Relaxed structures from a DFT study of interstitial F in Ta2O5 (C2/c)

They can include metastable forms and reference structures, such as a clean host or a free molecule. Learned potentials proposed many of the starting structures, and made any amorphous part.

A periodic cell (FO120Ta48, atomic moments summing to 0.9 μB), relaxed in r2SCAN:
169
Lattice="-12.8228 0 -0.0563 -3.7247 7.3006 -10.7666 -3.7247 -7.3006 -10.7666" pbc="T T T"
O -17.806 -0.338 -20.893
O -7.796 0.478 -20.196
O -10.576 -0.33 -19.544
O -13.083 0.278 -19.003
O -15.967 -0.274 -18.731
O -12.057 -2.038 -18.16
O -18.477 0.342 -18.206
Ta -10.211 -1.173 -17.6
Ta -16.642 1.211 -17.595
O -8.431 -0.48 -17.505
O -14.872 1.935 -17.511
Ta -6.662 -1.218 -17.413
Ta -13.088 1.242 -17.434
O -17.648 -2.101 -16.887
O -17.653 2.77 -16.885
O -11.243 0.359 -16.842
O -7.347 -2.704 -16.291
O -13.743 -0.262 -16.312
O -7.342 2.162 -16.296
O -10.206 -2.162 -16.052
O -16.633 0.258 -16.031
O -10.228 2.712 -16.015
O -12.738 -2.758 -15.487
O -6.325 -0.35 -15.461
O -12.741 2.096 -15.488
Ta -10.889 -3.652 -14.929
Ta -17.316 -1.253 -14.931
Ta -10.903 1.203 -14.902
O -15.533 2.936 -14.853
Ta -17.311 3.635 -14.938
O -9.119 -4.377 -14.809
O -15.533 -1.949 -14.838
O -9.128 0.498 -14.819
Ta -13.758 3.649 -14.767
Ta -7.348 -3.672 -14.723
Ta -13.769 -1.221 -14.738
Ta -7.346 1.195 -14.727
O -11.914 4.526 -14.18
O -5.507 -2.788 -14.137
O -11.923 -0.334 -14.109
O -5.506 2.087 -14.149
O -14.463 0.289 -13.658
O -14.427 5.154 -13.655
O -14.424 -4.572 -13.636
O -8.007 -2.169 -13.594
O -8.007 2.711 -13.618
O -17.312 -5.126 -13.365
O -10.889 -2.607 -13.439
O -17.326 -0.276 -13.369
O -17.31 4.613 -13.378
O -10.899 2.18 -13.345
O -7.001 -4.52 -12.77
O -13.426 -2.065 -12.794
O -7.015 0.349 -12.777
O -13.427 2.811 -12.824
O -6.991 5.227 -12.782
Ta -11.546 -6.118 -12.252
Ta -5.174 -3.629 -12.19
O -16.218 -2.913 -12.153
Ta -11.595 -1.184 -12.201
O -9.809 -0.498 -12.168
Ta -5.171 1.236 -12.197
O -16.237 1.967 -12.168
Ta -11.574 3.671 -12.221
Ta -5.151 6.124 -12.213
O -9.8 -5.35 -12.128
Ta -14.454 -3.621 -12.062
Ta -14.449 1.27 -12.092
Ta -8.014 3.681 -12.052
O -9.794 4.38 -12.135
Ta -14.427 6.105 -12.079
Ta -8.023 -6.064 -12.039
Ta -8.031 -1.194 -12.03
O -12.644 0.429 -11.585
O -12.659 -4.622 -11.484
O -6.188 -2.088 -11.45
O -6.168 2.795 -11.462
O -12.586 5.22 -11.488
O -11.496 -2.844 -11.123
O -15.103 -0.252 -10.957
O -15.095 4.606 -10.965
O -15.115 -5.113 -10.932
O -8.708 -2.694 -10.907
O -8.663 2.177 -10.946
O -8.687 7.039 -10.918
O -11.559 -7.039 -10.656
O -11.584 2.677 -10.676
O -5.16 -4.591 -10.619
O -5.166 0.27 -10.627
O -5.142 5.162 -10.638
F -11.436 -0.987 -10.183
O -7.673 -5.205 -10.089
O -14.017 -2.743 -10.131
O -7.669 -0.338 -10.093
O -14.081 2.091 -10.142
O -7.661 4.538 -10.1
Ta -12.202 1.124 -9.583
Ta -5.844 -6.09 -9.512
Ta -12.264 -3.759 -9.495
Ta -5.83 -1.228 -9.504
Ta -5.802 3.668 -9.527
Ta -12.239 6.066 -9.54
Ta -15.131 -6.127 -9.383
O -4.054 -1.941 -9.421
Ta -15.105 -1.211 -9.389
O -4.042 2.936 -9.431
Ta -15.08 3.621 -9.403
O -10.464 5.361 -9.446
Ta -8.688 6.065 -9.351
O -10.457 -4.399 -9.341
Ta -8.691 -3.666 -9.338
Ta -8.581 1.276 -9.34
O -10.37 0.756 -9.241
O -13.259 -5.249 -8.794
O -6.848 -2.777 -8.766
O -6.782 2.11 -8.758
O -13.259 4.528 -8.816
O -13.34 -0.297 -8.746
O -2.938 -4.61 -8.211
O -9.349 -2.139 -8.241
O -2.991 0.266 -8.208
O -9.237 2.822 -8.247
O -2.939 5.134 -8.22
O -12.236 -2.667 -8.022
O -12.293 2.161 -8.033
O -5.82 4.63 -7.958
O -5.831 -5.133 -7.937
O -5.829 -0.259 -7.936
O -8.336 -4.513 -7.393
O -14.755 -2.097 -7.443
O -8.313 0.375 -7.385
O -14.765 2.782 -7.447
Ta -12.926 -1.184 -6.862
Ta -12.901 3.644 -6.889
Ta -6.498 -3.629 -6.821
O -11.146 -0.485 -6.771
Ta -6.482 1.246 -6.802
O -11.138 4.375 -6.783
O -4.719 -2.926 -6.738
Ta -9.361 -1.163 -6.681
O -4.711 1.962 -6.715
Ta -9.347 3.71 -6.661
Ta -2.946 -3.635 -6.644
Ta -2.943 1.242 -6.645
O -7.513 -2.073 -6.093
O -13.933 0.349 -6.106
O -7.504 2.792 -6.084
O -10.017 -2.678 -5.565
O -10.017 2.176 -5.569
O -3.617 -0.264 -5.526
O -12.922 -2.172 -5.304
O -12.907 2.695 -5.305
O -6.482 0.276 -5.238
O -2.603 -2.779 -4.701
O -9.003 -0.326 -4.726
O -2.599 2.094 -4.694
Ta -7.165 -1.253 -4.164
Ta -13.568 1.21 -4.172
O -5.39 -1.947 -4.058
O -11.793 0.514 -4.07
Ta -3.614 -1.23 -3.962
Ta -10.012 1.226 -3.991
O -1.776 -0.335 -3.384
O -8.185 2.101 -3.394
O -4.294 0.271 -2.842
O -7.159 -0.296 -2.576
O -9.678 0.343 -2.049
O -12.474 -0.473 -1.402
O -2.454 0.359 -0.697

A periodic cell (FO120Ta48, charge +2, atomic moments summing to 0.9 μB), relaxed in r2SCAN:
169
Lattice="-12.8228 0 -0.0563 -3.7247 7.3006 -10.7666 -3.7247 -7.3006 -10.7666" pbc="T T T"
O -17.811 -0.353 -20.892
O -7.785 0.494 -20.191
O -10.581 -0.335 -19.536
O -13.121 0.318 -19.006
O -15.971 -0.271 -18.731
O -12.069 -2.076 -18.183
O -18.487 0.328 -18.216
Ta -10.229 -1.197 -17.596
Ta -16.656 1.23 -17.626
Ta -6.674 -1.243 -17.472
O -8.442 -0.514 -17.517
O -14.882 1.95 -17.511
Ta -13.109 1.273 -17.405
O -17.646 -2.097 -16.9
O -11.25 0.351 -16.861
O -17.661 2.781 -16.881
O -7.312 2.101 -16.357
O -7.33 -2.723 -16.322
O -13.751 -0.27 -16.327
O -16.66 0.254 -16.057
O -10.229 -2.166 -16.032
O -10.235 2.709 -16.018
O -12.727 -2.782 -15.491
O -6.327 -0.408 -15.514
O -12.754 2.083 -15.485
Ta -17.257 -1.284 -14.96
Ta -10.888 -3.674 -14.902
O -9.109 0.518 -14.863
Ta -10.902 1.182 -14.937
Ta -17.332 3.656 -14.949
O -9.114 -4.379 -14.824
O -15.505 -1.972 -14.84
Ta -13.728 -1.234 -14.755
Ta -7.272 1.07 -14.838
O -15.564 2.918 -14.82
Ta -7.338 -3.674 -14.741
Ta -13.789 3.607 -14.703
O -5.499 -2.781 -14.155
O -11.911 -0.355 -14.181
O -5.59 2.096 -14.158
O -11.93 4.518 -14.165
O -7.984 2.996 -13.912
O -14.433 0.267 -13.652
O -14.424 -4.595 -13.639
O -8.017 -2.162 -13.628
O -14.437 5.141 -13.643
O -17.313 -5.131 -13.365
O -17.335 -0.265 -13.407
O -10.946 2.166 -13.362
O -17.36 4.599 -13.366
O -10.891 -2.702 -13.337
O -8.601 2.224 -12.97
O -7 -4.51 -12.781
O -13.405 -2.085 -12.809
O -7.009 0.34 -12.83
O -13.429 2.777 -12.796
O -7.031 5.278 -12.764
Ta -11.566 -6.059 -12.221
Ta -5.16 -3.625 -12.195
O -16.208 -2.919 -12.163
Ta -11.568 -1.205 -12.219
Ta -5.181 1.21 -12.226
O -16.235 1.93 -12.179
Ta -11.591 3.667 -12.226
Ta -5.136 6.131 -12.188
O -9.791 -5.353 -12.127
Ta -14.43 -3.628 -12.072
Ta -8.033 -1.215 -12.053
O -9.794 -0.475 -12.144
Ta -14.455 1.208 -12.073
O -9.786 4.372 -12.111
Ta -14.414 6.112 -12.069
Ta -8.015 -6.05 -12.043
Ta -7.974 3.871 -11.887
O -12.589 -4.517 -11.484
O -6.185 -2.073 -11.458
O -12.599 0.339 -11.497
O -6.302 2.753 -11.476
O -12.589 5.211 -11.491
O -15.098 -5.136 -10.963
O -15.116 -0.281 -10.963
O -15.092 4.579 -10.982
O -8.696 -2.692 -10.924
O -8.682 7.037 -10.922
O -11.577 -7.029 -10.652
F -8.797 2.247 -10.691
O -11.569 2.688 -10.667
O -5.203 5.095 -10.655
O -5.165 -4.586 -10.624
O -11.572 -2.163 -10.649
O -5.187 0.279 -10.644
O -7.676 -5.202 -10.094
O -14.087 -2.779 -10.121
O -7.697 -0.308 -10.109
O -14.079 2.065 -10.133
O -7.712 4.533 -10.082
Ta -12.258 1.192 -9.555
Ta -5.829 -6.09 -9.511
Ta -12.246 -3.673 -9.541
Ta -5.834 -1.234 -9.514
Ta -5.805 3.595 -9.492
Ta -12.248 6.075 -9.539
Ta -15.106 -6.098 -9.393
O -10.467 -4.369 -9.44
Ta -8.694 -3.664 -9.352
O -4.067 -1.932 -9.412
Ta -15.105 -1.244 -9.385
O -10.463 0.469 -9.441
O -4.049 2.898 -9.433
Ta -15.081 3.62 -9.417
O -10.469 5.369 -9.441
Ta -8.731 6.155 -9.303
Ta -8.705 1.06 -9.123
O -13.264 -5.219 -8.8
O -6.855 -2.764 -8.771
O -13.263 -0.352 -8.805
O -6.863 2.081 -8.752
O -13.266 4.513 -8.819
O -2.969 5.119 -8.276
O -2.946 -4.589 -8.231
O -9.358 -2.158 -8.226
O -2.941 0.276 -8.226
O -9.377 2.681 -8.204
O -12.252 -2.705 -7.967
O -12.243 2.154 -7.987
O -5.833 4.593 -7.958
O -5.84 -5.13 -7.939
O -5.858 -0.248 -7.949
O -14.745 2.785 -7.456
O -8.351 -4.512 -7.401
O -14.762 -2.088 -7.439
O -8.365 0.327 -7.362
Ta -12.917 -1.202 -6.864
Ta -12.9 3.659 -6.87
Ta -6.5 -3.63 -6.823
Ta -6.442 1.258 -6.791
O -11.133 4.38 -6.765
Ta -2.951 -3.634 -6.655
O -4.726 -2.929 -6.727
O -11.144 -0.502 -6.744
Ta -2.912 1.244 -6.661
O -4.696 1.969 -6.723
Ta -9.359 3.679 -6.656
Ta -9.401 -1.286 -6.598
O -7.532 -2.094 -6.073
O -13.933 0.347 -6.122
O -7.509 2.777 -6.089
O -3.632 -0.258 -5.56
O -10.025 2.17 -5.55
O -10.073 -2.755 -5.548
O -12.934 -2.162 -5.279
O -12.911 2.699 -5.297
O -6.499 0.267 -5.246
O -2.633 -2.78 -4.699
O -9.022 -0.36 -4.716
O -2.595 2.084 -4.7
Ta -13.577 1.207 -4.168
Ta -7.178 -1.237 -4.129
O -11.807 0.495 -4.071
O -5.395 -1.924 -4.044
Ta -3.625 -1.19 -3.988
Ta -10.031 1.204 -3.983
O -1.778 -0.347 -3.373
O -8.186 2.087 -3.403
O -4.288 0.295 -2.856
O -7.178 -0.269 -2.563
O -9.684 0.349 -2.038
O -12.471 -0.482 -1.376
O -2.447 0.355 -0.69

A periodic cell (FO50Ta20, charge -1), relaxed in r2SCAN:
71
Lattice="6.4114 -7.3006 0.0282 -7.7548 -2.4335 5.341 -5.068 -7.3006 -5.3974" pbc="T T T"
Ta -0.761 -13.371 -4.129
O -5.407 -6.814 -4.058
Ta -3.638 -6.101 -4.007
Ta -3.642 -10.971 -3.947
O -1.725 -14.95 -3.357
O -1.812 -10.086 -3.353
O -4.365 -9.44 -2.889
O 2.155 -11.919 -2.833
O -0.779 -12.376 -2.612
O -7.168 -10.013 -2.589
O -0.776 -7.592 -2.566
O -3.293 -11.723 -1.978
O 3.135 -9.402 -2.004
O -3.3 -6.952 -2.041
O 0.369 -10.244 -1.551
Ta -1.455 -6.085 -1.457
O -6.071 -12.673 -1.406
Ta -1.453 -10.919 -1.369
Ta -7.85 -8.541 -1.423
Ta 2.095 -10.926 -1.268
Ta -4.333 -8.472 -1.32
O -6.115 -7.747 -1.341
Ta 2.1 -6.066 -1.253
O 0.313 -5.371 -1.349
Ta -4.272 -13.324 -1.249
O -2.577 -9.344 -0.785
O -2.557 -14.413 -0.662
O -8.874 -11.841 -0.73
O 3.942 -6.964 -0.68
O -2.459 -4.556 -0.699
O -5.026 -14.86 -0.201
O -5.007 -9.986 -0.172
O -4.997 -5.126 -0.171
O -1.44 -12.312 -0.135
O 1.415 -7.583 -0.146
O 1.456 -2.709 -0.122
O -7.85 -14.339 0.076
O -7.815 -9.51 0.134
O -1.423 -7.099 0.092
O -1.462 -2.181 0.101
F -0.934 -10.233 0.475
O -10.353 -10.078 0.629
O -3.943 -7.637 0.647
O -3.985 -2.764 0.647
O -3.932 -12.497 0.678
O 2.444 -5.214 0.687
Ta -8.525 -11.02 1.22
Ta -2.034 -8.605 1.193
Ta -8.495 -6.172 1.217
Ta -2.13 -3.659 1.229
O -6.74 -11.699 1.285
O -0.353 -4.372 1.327
Ta -4.978 -10.953 1.389
O -6.726 -6.871 1.365
Ta -4.958 -6.127 1.384
Ta 1.526 -8.439 1.489
O -0.256 -8.775 1.905
O -9.539 -7.686 1.95
O -3.154 -10.069 1.985
O -3.156 -5.195 1.971
O -5.664 -9.482 2.527
O 0.999 -6.789 2.515
O -5.658 -4.607 2.508
O -8.506 -5.107 2.728
O -2.254 -7.564 2.763
O -4.681 -6.945 3.357
O -4.584 -2.119 3.361
Ta -2.79 -10.933 3.904
Ta -2.77 -6.098 3.883
O -1.011 -10.262 4.061
Ta -5.63 -3.653 4.075

A periodic cell (FO50Ta20, charge +2, atomic moments summing to 0.9 μB), relaxed in r2SCAN:
71
Lattice="6.4114 -7.3006 0.0282 -7.7548 -2.4335 5.341 -5.068 -7.3006 -5.3974" pbc="T T T"
Ta -0.964 -13.273 -4.113
Ta -3.475 -5.96 -3.963
Ta -3.691 -10.862 -3.947
F -5.398 -6.631 -3.946
O -1.771 -14.923 -3.412
O -1.805 -10.035 -3.388
O -4.312 -9.394 -2.855
O 2.107 -11.845 -2.829
O -7.197 -9.977 -2.633
O -0.784 -7.517 -2.568
O -0.814 -12.4 -2.53
O -3.304 -11.762 -2.033
O 3.125 -9.331 -2.038
O -3.28 -6.899 -2.019
Ta -1.446 -10.827 -1.455
Ta -7.861 -8.459 -1.483
O -6.101 -12.651 -1.408
O 0.338 -10.179 -1.359
O -6.088 -7.739 -1.401
Ta -1.435 -6.028 -1.434
O 0.32 -5.299 -1.362
Ta -4.304 -13.309 -1.326
Ta 2.12 -10.875 -1.265
Ta -4.318 -8.425 -1.265
Ta 2.073 -6.054 -1.317
O -2.469 -14.215 -0.726
O -8.885 -11.82 -0.73
O -2.454 -9.313 -0.708
O 3.93 -6.904 -0.706
O -2.461 -4.481 -0.696
O -4.971 -14.836 -0.191
O -4.971 -9.963 -0.192
O 1.455 -7.537 -0.158
O -4.96 -5.085 -0.149
O 1.396 -2.632 -0.143
O -1.515 -2.324 -0.037
O -1.444 -11.818 0.122
O -7.876 -9.439 0.075
O -7.807 -14.338 0.155
O -1.421 -6.934 0.171
O -0.89 -1.28 0.476
O -3.971 -12.479 0.633
O -10.398 -10.03 0.618
O -3.957 -7.612 0.656
O 2.434 -5.164 0.714
O -3.901 -2.751 0.665
Ta -8.551 -10.923 1.2
Ta -2.09 -8.44 1.217
Ta -8.515 -5.984 1.164
O -6.788 -11.668 1.268
O -0.338 -9.206 1.275
O -6.792 -6.811 1.273
O -0.376 -4.312 1.329
Ta -2.225 -3.823 1.335
Ta -5.036 -10.963 1.356
Ta 1.427 -8.508 1.412
Ta -5.04 -6.1 1.385
O -9.541 -7.591 1.933
O -3.141 -10.018 1.956
O -3.165 -5.29 2.032
O -5.68 -9.438 2.461
O 0.783 -7.003 2.516
O -5.633 -4.599 2.508
O -2.122 -7.572 2.839
O -8.53 -5.074 2.765
O -4.619 -2.06 3.318
O -4.643 -6.949 3.361
Ta -2.773 -10.741 3.738
O -0.964 -10.142 3.833
Ta -2.801 -6.087 3.982
Ta -5.635 -3.594 4.053

A periodic cell (FO50Ta20, charge +2, atomic moments summing to 0.9 μB), relaxed in r2SCAN:
71
Lattice="6.4114 -7.3006 0.0282 -7.7548 -2.4335 5.341 -5.068 -7.3006 -5.3974" pbc="T T T"
Ta -0.797 -13.495 -4.074
O -5.433 -6.891 -4.054
Ta -3.618 -11.002 -3.98
Ta -3.66 -6.173 -3.982
O -1.818 -10.143 -3.391
O -1.794 -15.02 -3.338
O -4.334 -9.53 -2.855
O 2.078 -11.973 -2.824
O -6.887 -9.708 -2.764
O -0.758 -7.664 -2.582
O -0.808 -12.51 -2.521
O -7.312 -10.918 -2.398
O -3.328 -11.878 -2.018
O 3.112 -9.444 -1.993
O -3.295 -7.029 -2.04
Ta -1.431 -6.21 -1.515
O -6.165 -12.77 -1.415
Ta -1.493 -11.002 -1.421
O 0.286 -10.269 -1.362
Ta -7.924 -8.373 -1.36
O 0.31 -5.425 -1.356
Ta -4.393 -13.39 -1.291
Ta 2.039 -10.968 -1.294
Ta -4.334 -8.552 -1.281
O -6.101 -7.785 -1.313
Ta 2.072 -6.133 -1.227
O -2.511 -14.238 -0.663
O -8.91 -11.962 -0.715
O -2.498 -9.438 -0.705
O 3.952 -6.983 -0.659
O -2.453 -4.594 -0.738
O -4.986 -14.921 -0.167
O -5.016 -10.061 -0.182
O -4.996 -5.181 -0.171
O 1.419 -2.752 -0.162
O 1.456 -7.64 -0.11
O -7.861 -9.546 0.057
O -1.462 -7.086 0.118
O -1.376 -2.18 0.053
O -7.819 -14.404 0.183
O -1.485 -11.927 0.165
O -10.37 -10.139 0.603
O -4.009 -12.567 0.665
O -3.997 -7.713 0.657
O 2.461 -5.264 0.694
O -3.914 -2.861 0.682
Ta -2.045 -3.708 0.926
Ta -8.543 -11.064 1.167
Ta -2.123 -8.579 1.205
O -6.775 -11.761 1.284
O -0.35 -9.313 1.33
O -6.862 -6.899 1.264
Ta -5.121 -6.228 1.339
Ta -8.629 -6.099 1.266
O -0.341 -4.436 1.284
Ta -5.028 -11.006 1.404
Ta 1.415 -8.617 1.457
F -3.132 -5.428 1.81
O -3.153 -10.132 1.966
O -9.58 -7.703 1.961
O -5.672 -9.529 2.537
O -5.567 -4.689 2.498
O 0.767 -7.132 2.578
O -2.152 -7.661 2.813
O -8.527 -5.165 2.821
O -4.65 -7.019 3.32
O -4.52 -2.182 3.343
Ta -2.777 -10.881 3.856
O -0.982 -10.254 3.968
Ta -2.86 -6.265 4.004
Ta -5.636 -3.706 4.068

A periodic cell (FO50Ta20, charge +3), relaxed in HSE06:
71
Lattice="6.4114 -7.3006 0.0282 -7.7548 -2.4335 5.341 -5.068 -7.3006 -5.3974" pbc="T T T"
Ta -0.777 -13.544 -4.313
O -5.416 -6.815 -4.103
Ta -3.586 -6.179 -3.999
Ta -3.595 -10.975 -3.915
O -1.797 -14.899 -3.313
O -1.759 -10.103 -3.316
O 1.829 -11.914 -2.779
O -4.263 -9.507 -2.769
O -0.454 -12.343 -2.573
O -7.209 -10.002 -2.581
O -0.848 -7.54 -2.542
O 0.8 -12.614 -2.055
O -3.141 -11.879 -2
O 3.084 -9.438 -1.972
O -3.355 -6.931 -2.008
Ta -7.866 -8.543 -1.438
Ta -1.539 -6.085 -1.404
O -6.034 -12.624 -1.285
Ta -1.5 -10.837 -1.346
Ta -4.35 -8.487 -1.251
O -6.106 -7.827 -1.345
O 0.253 -5.382 -1.315
Ta -4.273 -13.348 -1.193
O 0.32 -10.194 -1.224
Ta 1.968 -6.123 -1.161
Ta 2.11 -10.741 -1.053
O -8.865 -11.827 -0.664
O -2.468 -14.28 -0.637
O -2.469 -9.373 -0.617
O 3.963 -7.017 -0.644
O -2.591 -4.547 -0.64
O -4.961 -14.854 -0.12
O -4.974 -9.986 -0.124
O 1.425 -7.597 -0.067
O 1.471 -2.728 -0.078
O -7.867 -14.353 0.113
O -1.442 -11.931 0.134
O -7.889 -9.485 0.132
F -4.969 -5.066 0.126
O -1.487 -2.233 0.121
O -1.513 -7.026 0.162
O -3.946 -12.484 0.695
O -10.384 -10.1 0.656
O -3.994 -7.636 0.7
O 2.476 -5.244 0.729
O -3.998 -2.752 0.706
Ta -8.526 -6.121 1.207
Ta -8.488 -10.986 1.27
Ta -2.141 -8.506 1.323
Ta -2.082 -3.718 1.295
O -6.736 -11.655 1.38
Ta -4.966 -10.921 1.432
O -0.372 -9.2 1.418
O -6.75 -6.821 1.357
O -0.317 -4.369 1.406
Ta 1.368 -8.482 1.574
Ta -4.979 -6.257 1.686
O -9.682 -7.591 2.005
O -3.142 -10.081 2.053
O -3.143 -5.225 2.078
O -5.651 -9.48 2.6
O 0.744 -6.995 2.613
O -5.664 -4.635 2.581
O -8.538 -5.167 2.795
O -2.151 -7.536 2.868
O -4.673 -6.994 3.431
O -4.642 -2.1 3.37
Ta -2.698 -11.01 3.927
Ta -2.709 -6.023 4.005
O -0.986 -10.272 4.085
Ta -5.617 -3.683 4.128

A periodic cell (FO50Ta20, charge +2, net moment 1 μB), relaxed in HSE06:
71
Lattice="6.4114 -7.3006 0.0282 -7.7548 -2.4335 5.341 -5.068 -7.3006 -5.3974" pbc="T T T"
Ta -0.789 -13.424 -4.091
O -5.401 -6.759 -4.045
Ta -3.564 -6.233 -4.038
Ta -3.626 -10.978 -3.922
O -1.813 -14.955 -3.318
O -1.798 -10.083 -3.335
O 2.12 -11.631 -3.039
O -4.312 -9.481 -2.816
O -7.211 -10.012 -2.56
O -0.818 -7.553 -2.559
O -0.848 -12.424 -2.544
O 1.532 -12.361 -2.121
O -3.301 -11.82 -1.961
O -3.305 -6.975 -2.036
O 3.095 -9.342 -1.922
Ta -1.469 -10.947 -1.391
Ta -7.851 -8.511 -1.42
Ta -1.493 -6.097 -1.422
O -6.07 -12.674 -1.28
O 0.328 -10.252 -1.261
Ta -4.312 -8.516 -1.269
O -6.086 -7.819 -1.336
O 0.283 -5.412 -1.29
Ta -4.287 -13.345 -1.188
Ta 2.026 -6.167 -1.126
Ta 2.143 -10.721 -1.026
O -8.873 -11.849 -0.677
O -2.607 -4.557 -0.655
O -2.469 -14.269 -0.647
O -2.484 -9.4 -0.649
O 3.935 -6.982 -0.603
O -4.936 -14.923 -0.167
O -4.98 -9.995 -0.123
O 1.412 -7.643 -0.074
O 1.447 -2.739 -0.09
O -7.889 -14.348 0.144
O -7.896 -9.499 0.123
O -1.506 -7.044 0.143
F -5.084 -5.061 0.139
O -1.506 -2.232 0.146
O -1.479 -11.921 0.167
O -10.377 -10.139 0.638
O -3.978 -12.511 0.715
O -3.998 -7.631 0.684
O 2.426 -5.245 0.731
O -4.011 -2.777 0.733
Ta -8.481 -11.016 1.258
Ta -2.129 -8.54 1.278
Ta -8.556 -6.091 1.263
Ta -2.104 -3.726 1.324
O -6.726 -11.664 1.385
Ta -4.957 -10.906 1.449
O -0.368 -9.22 1.425
O -6.779 -6.83 1.376
O -0.344 -4.383 1.398
Ta 1.375 -8.473 1.6
Ta -5.007 -6.283 1.661
O -3.143 -10.077 2.046
O -9.644 -7.634 1.997
O -3.166 -5.233 2.064
O -5.649 -9.457 2.584
O 0.736 -6.985 2.601
O -5.684 -4.654 2.574
O -2.169 -7.559 2.834
O -8.587 -5.136 2.818
O -4.677 -6.996 3.424
O -4.65 -2.114 3.377
Ta -2.765 -10.932 4.006
Ta -2.743 -6.077 3.996
O -0.998 -10.274 4.107
Ta -5.636 -3.7 4.109

A periodic cell (FO50Ta20, charge +1), relaxed in HSE06:
71
Lattice="6.4114 -7.3006 0.0282 -7.7548 -2.4335 5.341 -5.068 -7.3006 -5.3974" pbc="T T T"
Ta -0.8 -13.423 -4.087
O -5.425 -6.787 -4.084
Ta -3.649 -10.988 -3.902
Ta -3.646 -6.094 -3.912
O -1.812 -14.969 -3.337
O -1.808 -10.071 -3.312
O 2.117 -11.428 -3.189
O -4.333 -9.509 -2.785
O -7.224 -10.011 -2.565
O -0.861 -12.448 -2.534
O -0.76 -7.556 -2.52
O -4.696 -5.164 -2.284
O -3.308 -11.838 -1.968
O -3.227 -7.073 -1.99
O 3.103 -9.348 -1.934
Ta -1.464 -10.962 -1.388
Ta -7.849 -8.506 -1.424
Ta -1.47 -6.118 -1.392
O -6.071 -12.688 -1.286
O 0.341 -10.314 -1.265
O -6.08 -7.823 -1.334
O 0.296 -5.399 -1.272
Ta -4.289 -13.405 -1.216
Ta 2.158 -10.859 -1.184
Ta -4.3 -8.535 -1.243
Ta 2.036 -6.163 -1.134
O -8.888 -11.831 -0.663
O -2.46 -14.265 -0.646
O -2.474 -9.416 -0.618
O 3.92 -6.973 -0.606
O -2.559 -4.569 -0.648
O -4.931 -14.93 -0.156
O -4.975 -10 -0.101
O 1.405 -7.636 -0.077
O 1.444 -2.703 -0.05
O -7.908 -14.339 0.144
O -7.912 -9.47 0.125
F -5.055 -5.109 0.066
O -1.505 -2.212 0.15
O -1.473 -11.925 0.175
O -1.485 -7.049 0.184
O -3.968 -12.509 0.707
O -10.411 -10.052 0.693
O -4 -7.624 0.716
O 2.415 -5.239 0.732
O -4.01 -2.813 0.665
O -6.774 -11.603 1.345
Ta -8.553 -10.969 1.267
Ta -2.142 -8.54 1.307
Ta -8.568 -6.09 1.273
Ta -2.139 -3.701 1.302
O -0.37 -9.231 1.422
O -6.772 -6.803 1.384
O -0.368 -4.373 1.383
Ta -4.987 -10.943 1.453
Ta 1.401 -8.554 1.543
Ta -5.005 -6.239 1.673
O -9.611 -7.632 2.048
O -3.153 -10.075 2.056
O -3.176 -5.224 2.065
O -5.647 -9.46 2.587
O 0.761 -7.034 2.59
O -5.67 -4.629 2.613
O -8.578 -5.129 2.823
O -2.175 -7.554 2.858
O -4.681 -6.984 3.421
O -4.648 -2.116 3.375
Ta -2.792 -10.929 3.997
Ta -2.757 -6.056 4.007
O -1.022 -10.26 4.084
Ta -5.66 -3.65 4.161

A periodic cell (FO50Ta20, net moment 1 μB), relaxed in HSE06:
71
Lattice="6.4114 -7.3006 0.0282 -7.7548 -2.4335 5.341 -5.068 -7.3006 -5.3974" pbc="T T T"
Ta -0.795 -13.353 -4.155
O -5.437 -6.781 -4.076
Ta -3.664 -10.946 -3.952
Ta -3.675 -6.11 -3.974
O -1.761 -14.915 -3.346
O -1.824 -10.063 -3.317
O 2.117 -11.911 -2.801
O -4.358 -9.452 -2.848
O -0.794 -12.317 -2.671
O -7.203 -10.012 -2.606
O -0.817 -7.567 -2.578
O -3.311 -11.762 -1.997
O 3.1 -9.409 -1.992
O -3.329 -6.944 -2.041
Ta -7.844 -8.565 -1.466
O -6.103 -12.678 -1.396
Ta -1.491 -10.916 -1.412
O 0.3 -10.26 -1.39
Ta -1.482 -6.115 -1.418
Ta -4.327 -13.331 -1.255
Ta -4.337 -8.483 -1.288
O -6.119 -7.788 -1.345
Ta 2.065 -6.052 -1.259
O 0.281 -5.389 -1.331
Ta 2.075 -10.937 -1.248
O -2.537 -9.303 -0.789
O -2.529 -14.351 -0.663
O -8.893 -11.842 -0.717
O 3.921 -6.955 -0.665
O -2.488 -4.548 -0.689
O -1.413 -12.578 -0.337
O -4.986 -14.83 -0.136
O -4.985 -9.993 -0.143
O 1.447 -7.548 -0.128
O -5.004 -5.126 -0.145
O 1.443 -2.681 -0.104
O -7.864 -14.342 0.041
O -7.863 -9.492 0.109
O -1.49 -7.082 0.117
O -1.487 -2.178 0.104
F -1.325 -10.701 0.596
O -10.386 -10.064 0.632
O -3.906 -12.464 0.67
O -3.98 -7.64 0.652
O 2.427 -5.185 0.68
O -3.978 -2.764 0.651
Ta -8.551 -10.985 1.211
Ta -2.094 -8.635 1.211
Ta -2.141 -3.675 1.213
O -6.774 -11.662 1.316
Ta -8.569 -6.189 1.278
O -0.364 -4.348 1.328
Ta -5.003 -10.947 1.418
O -6.768 -6.808 1.413
Ta -4.989 -6.122 1.397
Ta 1.52 -8.46 1.459
O -0.266 -8.949 1.56
O -9.564 -7.669 1.975
O -3.164 -5.2 1.973
O -3.238 -10.033 2.055
O -5.706 -9.479 2.544
O -5.645 -4.605 2.536
O 0.875 -6.917 2.575
O -2.203 -7.57 2.734
O -8.557 -5.094 2.731
O -4.664 -6.958 3.345
O -4.621 -2.093 3.36
Ta -2.82 -10.921 3.929
Ta -2.802 -6.095 3.871
O -1.034 -10.268 4.023
Ta -5.652 -3.636 4.077
